Relaxed structures: Fm-3m ScS(100) on Cmcm InVO4(001)

7 cells of ScS(100) on 4 of InVO4(001), with [001] along [110]; the film is strained by +4.4% and −1.9% in the plane and −0.1% along its normal. The learned potential PET-MAD placed the film on the substrate, for up to three pairs of terminations. DFT then relaxed up to 6 Å on each side of the interface, with the rest of the substrate held and the rest of the film rigid, and the same atoms of each slab alone.

The interface (24 In, 96 O, 35 S, 35 Sc and 24 V atoms), relaxed in r2SCAN+rVV10:
214
Lattice="-1.8725 4.7537 0 -18.5645 -4.7537 0 0 0 46.08" pbc="T T F"
O -16.48 -3.795 6.719
O -8.134 0.959 6.719
O -11.87 1.271 6.896
O -1.652 1.271 6.896
In -18.39 -4.292 7.154
In -10.044 0.462 7.154
V -16.134 -3.014 8.316
V -7.788 1.74 8.316
O -15.802 -1.381 8.351
O -5.584 -1.381 8.351
O -10.608 -1.126 8.387
V -12.672 1.816 8.362
V -2.454 1.816 8.362
O -2.261 3.628 8.387
O -14.248 1.294 8.467
O -4.029 1.294 8.467
O -17.746 -3.289 8.965
O -9.4 1.465 8.965
O -15.104 -3.782 9.356
O -6.758 0.972 9.356
O -11.962 1.192 9.72
O -1.744 1.192 9.72
In -15.248 -0.009 9.916
In -5.029 -0.009 9.916
In -10.256 0.014 10.253
In -0.038 0.014 10.253
O -13.561 -1.17 10.397
O -5.215 3.584 10.397
O -18.719 -1.135 10.464
O -8.501 -1.135 10.464
O -16.259 -1.007 11.713
O -6.041 -1.007 11.713
O -14.754 1.255 11.717
O -4.535 1.255 11.717
O -17.944 -3.468 11.849
V -17.889 -1.688 11.783
V -12.831 -1.742 11.772
V -7.67 -1.688 11.783
O -11.179 -1.08 11.807
O -9.598 1.286 11.849
V -4.485 3.012 11.772
O -2.833 3.674 11.807
O -18.69 -1.19 13.148
O -13.581 -1.19 13.148
O -8.471 -1.19 13.148
O -5.235 3.564 13.148
In -15.328 0 13.432
In -10.219 0 13.432
In -5.109 0 13.432
In 0 0 13.432
O -15.202 -3.564 13.716
O -11.966 1.19 13.716
O -6.856 1.19 13.716
O -1.747 1.19 13.716
O -17.625 -3.7 15.087
V -15.985 -3.031 15.087
O -15.964 -1.26 15.087
O -10.855 -1.26 15.087
O -5.745 -1.26 15.087
O -14.388 1.054 15.087
O -9.279 1.054 15.087
O -4.17 1.054 15.087
V -12.748 1.723 15.087
V -7.639 1.723 15.087
V -2.53 1.723 15.087
O -2.509 3.494 15.087
O -15.202 -3.564 16.458
O -11.966 1.19 16.458
O -6.856 1.19 16.458
O -1.747 1.19 16.458
In -15.328 0 16.742
In -10.219 0 16.742
In -5.109 0 16.742
In 0 0 16.742
O -18.69 -1.19 17.026
O -13.581 -1.19 17.026
O -8.471 -1.19 17.026
O -5.235 3.564 17.026
O -17.928 -3.494 18.397
V -17.907 -1.723 18.397
V -12.798 -1.723 18.397
V -7.689 -1.723 18.397
O -16.267 -1.054 18.397
O -11.158 -1.054 18.397
O -6.048 -1.054 18.397
O -14.691 1.26 18.397
O -9.582 1.26 18.397
O -4.473 1.26 18.397
V -4.452 3.031 18.397
O -2.812 3.7 18.397
O -18.69 -1.19 19.769
O -13.581 -1.19 19.769
O -8.471 -1.19 19.769
O -5.235 3.564 19.769
In -15.328 0 20.053
In -10.219 0 20.053
In -5.109 0 20.053
In 0 0 20.053
O -15.202 -3.564 20.336
O -11.966 1.19 20.336
O -6.856 1.19 20.336
O -1.747 1.19 20.336
O -17.605 -3.693 21.686
V -15.982 -3.005 21.697
O -5.78 -1.26 21.685
O -9.275 1.017 21.702
O -4.18 1.069 21.678
V -12.724 1.679 21.731
V -7.654 1.725 21.685
V -2.526 1.719 21.698
O -2.497 3.487 21.688
O -10.815 -1.297 21.757
O -15.929 -1.237 21.751
O -14.373 1.047 21.754
O -1.741 1.158 23.047
O -15.211 -3.528 23.089
O -11.907 1.112 23.07
O -6.89 1.197 23.063
In -20.421 -0.018 23.349
In -5.146 0.039 23.3
In -10.169 -0.057 23.375
In -15.363 0.084 23.475
O -18.826 -1.383 23.66
O -5.288 3.713 23.748
O -8.709 -1.458 23.965
O -13.535 -0.768 23.991
O -17.521 -3.525 24.757
O -6.108 -1.106 24.919
O -9.283 1.083 24.876
O -4.517 1.385 24.898
O -2.833 3.643 24.867
V -18.013 -1.905 24.998
V -4.411 3.151 25.036
O -16.587 -0.874 25.058
V -9.5 2.745 25.099
O -13.439 -3.153 25.218
V -13.039 -1.472 25.431
O -11.3 -1.247 25.753
In -15.425 -3.736 26.105
O -18.925 -1.786 26.48
In -5.369 0.218 26.467
O -5.017 3.775 26.582
O -8.325 -1.934 26.738
O -13.954 -0.734 26.685
Sc -10.165 -1.405 27.366
Sc -19.322 -2.041 28.361
Sc -4.436 3.992 28.515
Sc -14.255 -0.235 28.573
S -11.835 1.01 28.65
S -18.522 -4.478 28.742
S -16.84 -1.134 28.822
S -3.348 1.683 28.767
Sc -9.411 2.204 28.809
S -13.46 -2.648 28.905
S -8.435 -0.152 28.901
S -6.902 3.047 28.914
Sc -15.967 -3.524 28.984
Sc -5.933 0.703 29.11
Sc -11.871 0.993 31.341
Sc -18.469 -4.458 31.396
Sc -13.457 -2.499 31.424
S -19.427 -2.091 31.35
S -10.954 -1.392 31.423
Sc -16.893 -1.103 31.404
Sc -8.459 -0.307 31.444
S -14.363 -0.109 31.376
Sc -3.411 1.657 31.403
S -9.4 2.062 31.424
S -4.332 4.04 31.357
S -15.972 -3.485 31.492
Sc -6.892 3.037 31.456
S -5.922 0.673 31.559
S -18.497 -4.461 34.036
Sc -15.979 -3.442 34.036
S -13.461 -2.424 34.036
Sc -19.434 -2.084 34.036
Sc -10.942 -1.405 34.036
S -16.915 -1.065 34.036
S -8.424 -0.386 34.036
Sc -14.397 -0.047 34.036
Sc -5.906 0.633 34.036
S -11.879 0.972 34.036
S -3.388 1.651 34.036
Sc -9.36 1.991 34.036
S -6.842 3.009 34.036
Sc -4.324 4.028 34.036
S -15.981 -3.446 36.574
S -19.435 -2.088 36.574
S -10.944 -1.409 36.574
S -14.399 -0.05 36.574
S -5.907 0.629 36.574
S -9.362 1.987 36.574
S -4.325 4.024 36.574
Sc -18.496 -4.464 36.656
Sc -13.459 -2.426 36.656
Sc -16.914 -1.068 36.656
Sc -8.423 -0.389 36.656
Sc -11.877 0.969 36.656
Sc -3.386 1.649 36.656
Sc -6.841 3.007 36.656
Sc -15.981 -3.446 39.029
Sc -19.436 -2.087 39.029
Sc -10.944 -1.408 39.029
Sc -14.399 -0.05 39.029
Sc -5.908 0.629 39.029
Sc -9.362 1.987 39.029
Sc -4.326 4.025 39.029
S -18.498 -4.464 39.329
S -13.461 -2.427 39.329
S -16.916 -1.069 39.329
S -8.425 -0.389 39.329
S -11.879 0.969 39.329
S -3.388 1.648 39.329
S -6.843 3.006 39.329

The strained slab of Fm-3m ScS(100) alone (35 S and 35 Sc atoms), relaxed in r2SCAN+rVV10:
70
Lattice="-1.8725 4.7537 0 -18.5645 -4.7537 0 0 0 24" pbc="T T F"
S -18.495 -4.46 6.661
S -13.458 -2.423 6.661
S -16.912 -1.065 6.661
S -8.421 -0.385 6.661
S -11.876 0.973 6.661
S -3.385 1.652 6.661
S -6.839 3.01 6.661
Sc -15.977 -3.442 6.991
Sc -19.431 -2.084 6.991
Sc -10.939 -1.404 6.991
Sc -14.394 -0.046 6.991
Sc -5.903 0.633 6.991
Sc -9.358 1.991 6.991
Sc -4.321 4.029 6.991
Sc -18.492 -4.459 9.336
Sc -13.457 -2.423 9.336
Sc -16.911 -1.064 9.336
Sc -8.419 -0.385 9.336
Sc -11.875 0.973 9.336
Sc -3.385 1.652 9.336
Sc -6.838 3.011 9.336
S -15.975 -3.441 9.456
S -19.43 -2.083 9.455
S -10.938 -1.404 9.456
S -14.393 -0.045 9.455
S -5.902 0.634 9.456
S -9.356 1.992 9.455
S -4.319 4.03 9.455
S -18.492 -4.457 12.005
Sc -15.974 -3.439 12.005
S -13.456 -2.42 12.005
Sc -19.429 -2.08 12.005
Sc -10.938 -1.401 12.005
S -16.91 -1.062 12.005
S -8.419 -0.383 12.005
Sc -14.392 -0.043 12.005
Sc -5.901 0.636 12.005
S -11.874 0.976 12.005
S -3.383 1.655 12.005
Sc -9.355 1.994 12.005
S -6.837 3.013 12.005
Sc -4.319 4.032 12.005
S -15.976 -3.442 14.542
S -19.43 -2.084 14.542
S -10.939 -1.405 14.542
S -14.394 -0.047 14.542
S -5.902 0.632 14.542
S -9.357 1.991 14.542
S -4.321 4.028 14.542
Sc -18.491 -4.46 14.624
Sc -13.454 -2.423 14.624
Sc -16.909 -1.064 14.624
Sc -8.418 -0.385 14.624
Sc -11.872 0.973 14.624
Sc -3.381 1.652 14.624
Sc -6.836 3.01 14.624
Sc -15.976 -3.442 16.997
Sc -19.431 -2.084 16.997
Sc -10.939 -1.405 16.997
Sc -14.394 -0.046 16.997
Sc -5.903 0.633 16.997
Sc -9.357 1.991 16.997
Sc -4.321 4.028 16.997
S -18.493 -4.461 17.297
S -13.456 -2.423 17.297
S -16.911 -1.065 17.297
S -8.42 -0.386 17.297
S -11.874 0.972 17.297
S -3.383 1.651 17.297
S -6.838 3.01 17.297
